Relaxed crystal structures

ZrWO4 (Cmcm), relaxed in r2SCAN:
{"group": "Cmcm", "cell": {"a": 3.782, "b": 19.677, "c": 3.969}, "sites": [["Zr", "4c", 0, 0.1821, 0.25], ["W", "4c", 0, 0.9535, 0.25], ["O", "4c", 0, 0.0718, 0.25], ["O", "4c", 0, 0.4523, 0.25], ["O", "4c", 0, 0.7198, 0.25], ["O", "4c", 0, 0.8512, 0.25]]}

ZrWO4 (Pmn21), relaxed in r2SCAN:
{"group": "Pmn2_1", "cell": {"a": 8.73, "b": 10.252, "c": 4.822}, "sites": [["W", "4b", 0.1474, 0.4006, 0], ["W", "2a", 0, 0.6189, -0.0185], ["Zr", "4b", 0.3218, 0.1315, -0.0037], ["Zr", "2a", 0.5, 0.8534, 0.0054], ["O", "2a", 0, 0.4665, 0.7063], ["O", "2a", 0, 0.3118, 0.2504], ["O", "4b", 0.1769, 0.5536, 0.2341], ["O", "4b", 0.1677, 0.6927, 0.7356], ["O", "2a", 0.5, 0.0371, 0.1974], ["O", "2a", 0.5, 0.2112, 0.7524], ["O", "4b", 0.3245, 0.9472, 0.7971], ["O", "4b", 0.3459, 0.77, 0.2856]]}

ZrWO4 (P21/c), relaxed in r2SCAN:
{"group": "P2_1/c", "cell": {"a": 10.191, "b": 5.072, "c": 5.479, "beta": 102.34}, "sites": [["Zr", "4e", 0.1174, 0.9716, 0.282], ["W", "4e", 0.3905, 0.0115, 0.0611], ["O", "4e", 0.0286, 0.2467, 0.4801], ["O", "4e", 0.2123, 0.6738, 0.4891], ["O", "4e", 0.3044, 0.3019, 0.824], ["O", "4e", 0.4454, 0.7766, 0.8016]]}

ZrWO4 (P21/c), relaxed in r2SCAN:
{"group": "P2_1/c", "cell": {"a": 29.7, "b": 5.083, "c": 5.474, "beta": 91.23}, "sites": [["Zr", "4e", 0.039, 0.9599, 0.2506], ["Zr", "4e", 0.1331, 0.0374, 0.9268], ["Zr", "4e", 0.2113, 0.9677, 0.4174], ["W", "4e", 0.3031, 0.0107, 0.0983], ["W", "4e", 0.3765, 0.9917, 0.8978], ["W", "4e", 0.4633, 0.0072, 0.5998], ["O", "4e", 0.0083, 0.2467, 0.479], ["O", "4e", 0.0761, 0.6941, 0.4469], ["O", "4e", 0.0961, 0.3057, 0.7314], ["O", "4e", 0.1629, 0.7479, 0.703], ["O", "4e", 0.1808, 0.2407, 0.6523], ["O", "4e", 0.2432, 0.6693, 0.5879], ["O", "4e", 0.2743, 0.3051, 0.8947], ["O", "4e", 0.321, 0.7822, 0.8139], ["O", "4e", 0.3583, 0.2161, 0.1813], ["O", "4e", 0.4016, 0.6904, 0.0924], ["O", "4e", 0.4381, 0.3096, 0.4054], ["O", "4e", 0.4812, 0.7876, 0.3131]]}

ZrWO4 (P-421m), relaxed in r2SCAN:
{"group": "P-42_1m", "cell": {"a": 4.913, "c": 11.971}, "sites": [["W", "2c", 0, 0.5, 0.1631], ["W", "2c", 0, 0.5, 0.9552], ["Zr", "2c", 0, 0.5, 0.4293], ["Zr", "2c", 0, 0.5, 0.6993], ["O", "4e", 0.2233, 0.7233, 0.0597], ["O", "4e", 0.194, 0.694, 0.5658], ["O", "4e", 0.1943, 0.6943, 0.2947], ["O", "4e", 0.21, 0.71, 0.8303]]}

ZrWO4 (C2/c), relaxed in r2SCAN:
{"group": "I2/a", "cell": {"a": 5.45, "b": 10.413, "c": 4.739, "beta": 102.06}, "sites": [["Zr", "4e", 0.25, 0.603, 0], ["W", "4e", 0.25, 0.1913, 0], ["O", "8f", 0.098, 0.4514, 0.244], ["O", "8f", 0.0243, 0.7044, 0.251]]}

ZrWO4 (Imm2), relaxed in r2SCAN:
{"group": "Imm2", "cell": {"a": 6.971, "b": 6.959, "c": 11.922}, "sites": [["W", "2a", 0, 0, 0.104], ["W", "2a", 0, 0, 0.8945], ["Zr", "2a", 0, 0, 0.3641], ["Zr", "2a", 0, 0, 0.6329], ["W", "2b", 0, 0.5, 0.2296], ["W", "2b", 0, 0.5, 0.0185], ["Zr", "2b", 0, 0.5, 0.4878], ["Zr", "2b", 0, 0.5, 0.7536], ["O", "4c", 0.2161, 0, -0.001], ["O", "4c", 0.208, 0, 0.4985], ["O", "4c", 0.198, 0, 0.2369], ["O", "4c", 0.2085, 0, 0.7579], ["O", "4d", 0, 0.2755, 0.1213], ["O", "4d", 0, 0.3015, 0.625], ["O", "4d", 0, 0.3035, 0.3563], ["O", "4d", 0, 0.2944, 0.8916]]}
